Relaxed surfaces of ScZr7C8 (Fm-3m)

Miller indices refer to the conventional cell with roughly a = 9.4 Å. A slab's termination, or an adsorbate's site, needn't be the most stable one. Unless it was free, the lattice is the bulk crystal's, which may come from another functional.

A (100) slab (16 C, 2 Sc and 14 Zr atoms), relaxed in r2SCAN with the first 16 atoms held:
32
Lattice="6.6551 0 0 0 6.6551 0 0 0 22.0694" pbc="T T F"
Sc 0 0 6.306
Zr 3.328 0 6.312
C 1.679 1.679 6.286
C 4.976 1.679 6.286
Zr 0 3.328 6.312
Zr 3.328 3.328 6.326
C 1.679 4.976 6.286
C 4.976 4.976 6.286
C 0 0 8.613
C 3.328 0 8.603
Zr 1.664 1.664 8.603
Zr 4.991 1.664 8.603
C 0 3.328 8.603
C 3.328 3.328 8.592
Zr 1.664 4.991 8.603
Zr 4.991 4.991 8.603
Zr 0 0 10.936
Zr 3.328 0 10.942
Zr 0 3.328 10.942
Sc 3.328 3.328 10.934
C 1.657 1.657 10.972
C 4.998 1.657 10.972
C 1.657 4.998 10.972
C 4.998 4.998 10.972
Zr 1.669 1.669 13.224
Zr 4.986 1.669 13.224
Zr 1.669 4.986 13.224
Zr 4.986 4.986 13.224
C 0 0 13.297
C 3.328 0 13.263
C 0 3.328 13.263
C 3.328 3.328 13.329

A (100) slab (16 C, 2 Sc and 14 Zr atoms), relaxed in r2SCAN with the first 16 atoms held:
32
Lattice="6.6551 0 0 0 6.6551 0 0 0 22.0694" pbc="T T F"
C 3.328 3.328 6.239
C 0 0 6.268
C 3.328 0 6.302
Zr 1.669 1.669 6.345
Zr 4.986 1.669 6.345
C 0 3.328 6.302
Zr 1.669 4.986 6.345
Zr 4.986 4.986 6.345
Zr 0 0 8.613
Zr 3.328 0 8.613
C 1.656 1.656 8.613
C 4.999 1.656 8.613
Zr 0 3.328 8.613
Sc 3.328 3.328 8.613
C 1.656 4.999 8.613
C 4.999 4.999 8.613
C 0 0 10.931
C 3.328 0 10.985
Zr 1.661 1.661 10.956
Zr 4.994 1.661 10.956
C 0 3.328 10.985
C 3.328 3.328 10.987
Zr 1.661 4.994 10.956
Zr 4.994 4.994 10.956
Zr 3.328 3.328 13.241
Sc 0 0 13.257
Zr 3.328 0 13.257
C 1.678 1.678 13.281
C 4.977 1.678 13.281
Zr 0 3.328 13.257
C 1.678 4.977 13.281
C 4.977 4.977 13.281

A (100) slab with H added as an adsorbate (16 C, 1 H, 2 Sc and 14 Zr atoms), relaxed in r2SCAN with the first 16 atoms held:
33
Lattice="6.6551 0 0 0 6.6551 0 0 0 22.0694" pbc="T T F"
Sc 0 0 6.306
Zr 3.328 0 6.312
C 1.679 1.679 6.286
C 4.976 1.679 6.286
Zr 0 3.328 6.312
Zr 3.328 3.328 6.326
C 1.679 4.976 6.286
C 4.976 4.976 6.286
C 0 0 8.613
C 3.328 0 8.603
Zr 1.664 1.664 8.603
Zr 4.991 1.664 8.603
C 0 3.328 8.603
C 3.328 3.328 8.592
Zr 1.664 4.991 8.603
Zr 4.991 4.991 8.603
Zr 0 0.001 10.907
Zr 3.328 0 10.937
Zr 0 3.328 10.937
Sc 3.328 3.326 10.949
C 1.659 1.66 10.989
C 4.996 1.66 10.989
C 1.661 4.995 10.991
C 4.994 4.995 10.991
Zr 1.642 1.644 13.201
Zr 5.013 1.644 13.201
Zr 1.642 5.015 13.202
Zr 5.014 5.015 13.202
C 0 0.004 13.29
C 3.328 0.003 13.263
C 0 3.33 13.263
C 3.328 3.331 13.383
H 3.328 3.274 14.509

A (100) slab with H added as an adsorbate (16 C, 1 H, 2 Sc and 14 Zr atoms), relaxed in r2SCAN with the first 16 atoms held:
33
Lattice="6.6551 0 0 0 6.6551 0 0 0 22.0694" pbc="T T F"
C 3.328 3.328 6.239
C 0 0 6.268
C 3.328 0 6.302
Zr 1.669 1.669 6.345
Zr 4.986 1.669 6.345
C 0 3.328 6.302
Zr 1.669 4.986 6.345
Zr 4.986 4.986 6.345
Zr 0 0 8.613
Zr 3.328 0 8.613
C 1.656 1.656 8.613
C 4.999 1.656 8.613
Zr 0 3.328 8.613
Sc 3.328 3.328 8.613
C 1.656 4.999 8.613
C 4.999 4.999 8.613
Zr 1.659 1.658 10.928
Zr 4.992 1.66 10.949
Zr 1.661 4.991 10.949
C 6.651 6.65 10.935
C 3.335 3.334 11.002
C 6.653 3.328 10.999
Zr 4.997 4.996 10.951
C 3.328 6.653 10.999
Sc 0.017 0.015 13.233
Zr 3.291 0.026 13.228
Zr 0.028 3.289 13.229
Zr 3.299 3.298 13.224
C 1.677 1.676 13.269
C 4.977 1.676 13.281
C 1.678 4.976 13.281
C 4.994 4.992 13.331
H 5.117 5.127 14.441

A (100) slab with N added as an adsorbate (16 C, 1 N, 2 Sc and 14 Zr atoms), relaxed in r2SCAN with the first 16 atoms held:
33
Lattice="6.6551 0 0 0 6.6551 0 0 0 22.0694" pbc="T T F"
Sc 0 0 6.306
Zr 3.328 0 6.312
C 1.679 1.679 6.286
C 4.976 1.679 6.286
Zr 0 3.328 6.312
Zr 3.328 3.328 6.326
C 1.679 4.976 6.286
C 4.976 4.976 6.286
C 0 0 8.613
C 3.328 0 8.603
Zr 1.664 1.664 8.603
Zr 4.991 1.664 8.603
C 0 3.328 8.603
C 3.328 3.328 8.592
Zr 1.664 4.991 8.603
Zr 4.991 4.991 8.603
Zr 0 0.002 10.884
Zr 0 3.335 10.932
Sc 3.328 3.326 10.915
Zr 3.328 6.651 10.947
C 1.653 1.655 10.997
C 5.002 1.655 10.997
C 1.665 4.99 11.004
C 4.991 4.99 11.004
Zr 1.606 1.62 13.198
Zr 5.049 1.62 13.198
Zr 1.594 5.046 13.243
Zr 5.061 5.046 13.243
C 0 0.019 13.304
C 3.328 0.101 13.258
C 0 3.366 13.271
C 3.328 3.282 13.385
N 3.328 4.053 14.38

A (100) slab with N added as an adsorbate (16 C, 1 N, 2 Sc and 14 Zr atoms), relaxed in r2SCAN with the first 16 atoms held:
33
Lattice="6.6551 0 0 0 6.6551 0 0 0 22.0694" pbc="T T F"
Sc 0 0 6.306
Zr 3.328 0 6.312
C 1.679 1.679 6.286
C 4.976 1.679 6.286
Zr 0 3.328 6.312
Zr 3.328 3.328 6.326
C 1.679 4.976 6.286
C 4.976 4.976 6.286
C 0 0 8.613
C 3.328 0 8.603
Zr 1.664 1.664 8.603
Zr 4.991 1.664 8.603
C 0 3.328 8.603
C 3.328 3.328 8.592
Zr 1.664 4.991 8.603
Zr 4.991 4.991 8.603
Sc 3.325 3.325 10.898
Zr 6.65 3.331 10.939
Zr 3.331 6.65 10.939
Zr 6.653 6.653 10.893
C 1.654 1.654 10.994
C 5.002 1.659 11.009
C 1.659 5.002 11.009
C 5.001 5.001 10.995
Zr 1.613 1.613 13.197
Zr 5.053 1.632 13.221
C 3.297 3.297 13.197
Zr 5.049 5.049 13.235
Zr 1.632 5.053 13.221
C 0.006 0.006 13.279
C 3.342 0.041 13.281
C 0.041 3.342 13.281
N 3.593 3.593 14.373

A (100) slab with N added as an adsorbate (16 C, 1 N, 2 Sc and 14 Zr atoms), relaxed in r2SCAN with the first 16 atoms held:
33
Lattice="6.6551 0 0 0 6.6551 0 0 0 22.0694" pbc="T T F"
Sc 0 0 6.306
Zr 3.328 0 6.312
C 1.679 1.679 6.286
C 4.976 1.679 6.286
Zr 0 3.328 6.312
Zr 3.328 3.328 6.326
C 1.679 4.976 6.286
C 4.976 4.976 6.286
C 0 0 8.613
C 3.328 0 8.603
Zr 1.664 1.664 8.603
Zr 4.991 1.664 8.603
C 0 3.328 8.603
C 3.328 3.328 8.592
Zr 1.664 4.991 8.603
Zr 4.991 4.991 8.603
Zr 0 0 10.904
Zr 3.328 0 10.94
Zr 0 3.328 10.94
Sc 3.328 3.328 10.887
C 1.652 1.652 11
C 5.003 1.652 11
C 1.652 5.003 11
C 5.003 5.003 11
C 3.328 3.328 13.093
Zr 1.621 1.621 13.226
Zr 5.035 1.621 13.226
Zr 1.621 5.035 13.226
Zr 5.035 5.035 13.226
C 0 0 13.27
C 3.328 0 13.295
C 0 3.328 13.295
N 3.328 3.328 14.342

A (100) slab with N added as an adsorbate (16 C, 1 N, 2 Sc and 14 Zr atoms), relaxed in r2SCAN with the first 16 atoms held:
33
Lattice="6.6551 0 0 0 6.6551 0 0 0 22.0694" pbc="T T F"
C 3.328 3.328 6.239
C 0 0 6.268
C 3.328 0 6.302
Zr 1.669 1.669 6.345
Zr 4.986 1.669 6.345
C 0 3.328 6.302
Zr 1.669 4.986 6.345
Zr 4.986 4.986 6.345
Zr 0 0 8.613
Zr 3.328 0 8.613
C 1.656 1.656 8.613
C 4.999 1.656 8.613
Zr 0 3.328 8.613
Sc 3.328 3.328 8.613
C 1.656 4.999 8.613
C 4.999 4.999 8.613
Zr 4.986 1.659 10.915
Zr 1.663 4.987 10.899
Zr 4.995 4.998 10.947
C 3.331 0.004 10.992
Zr 1.656 1.655 10.96
C 3.326 3.332 11.011
C 6.647 3.322 10.996
C 0.009 6.65 10.972
Zr 3.383 3.294 13.225
Zr 6.58 3.279 13.237
C 1.64 4.988 13.224
Zr 3.383 0.058 13.259
Sc 6.584 0.079 13.285
C 4.964 1.713 13.277
C 1.667 1.76 13.291
C 4.969 5.008 13.293
N 1.663 5.488 14.359

A (100) slab (16 C, 2 Sc and 14 Zr atoms), relaxed in HSE06+D4 with the first 16 atoms held:
32
Lattice="6.6551 0 0 0 6.6551 0 0 0 22.0694" pbc="T T F"
Sc 0 0 6.306
Zr 3.328 0 6.312
C 1.679 1.679 6.286
C 4.976 1.679 6.286
Zr 0 3.328 6.312
Zr 3.328 3.328 6.326
C 1.679 4.976 6.286
C 4.976 4.976 6.286
C 0 0 8.613
C 3.328 0 8.603
Zr 1.664 1.664 8.603
Zr 4.991 1.664 8.603
C 0 3.328 8.603
C 3.328 3.328 8.592
Zr 1.664 4.991 8.603
Zr 4.991 4.991 8.603
Zr 0 0 10.917
Zr 3.328 0 10.918
C 1.655 1.655 10.945
C 5 1.655 10.945
Zr 0 3.328 10.918
Sc 3.328 3.328 10.911
C 1.655 5 10.945
C 5 5 10.945
C 0 0 13.245
C 3.328 0 13.217
Zr 1.669 1.669 13.178
Zr 4.986 1.669 13.178
C 0 3.328 13.217
Zr 1.669 4.986 13.178
Zr 4.986 4.986 13.178
C 3.328 3.328 13.272

A (100) slab with N added as an adsorbate (16 C, 1 N, 2 Sc and 14 Zr atoms), relaxed in HSE06+D4 with the first 16 atoms held:
33
Lattice="6.6551 0 0 0 6.6551 0 0 0 22.0694" pbc="T T F"
Sc 0 0 6.306
Zr 3.328 0 6.312
C 1.679 1.679 6.286
C 4.976 1.679 6.286
Zr 0 3.328 6.312
Zr 3.328 3.328 6.326
C 1.679 4.976 6.286
C 4.976 4.976 6.286
C 0 0 8.613
C 3.328 0 8.603
Zr 1.664 1.664 8.603
Zr 4.991 1.664 8.603
C 0 3.328 8.603
C 3.328 3.328 8.592
Zr 1.664 4.991 8.603
Zr 4.991 4.991 8.603
Zr 0 0.004 10.84
Zr 0 3.333 10.902
Sc 3.328 3.326 10.872
Zr 3.328 6.653 10.917
C 1.653 1.655 10.965
C 5.002 1.655 10.965
C 1.667 4.989 10.979
C 4.988 4.989 10.979
Zr 1.604 1.605 13.138
Zr 5.051 1.605 13.138
C 0 0.024 13.245
C 3.328 0.116 13.205
C 0 3.371 13.214
Zr 1.575 5.052 13.182
Zr 5.081 5.052 13.182
C 3.328 3.293 13.394
N 3.328 4.119 14.316
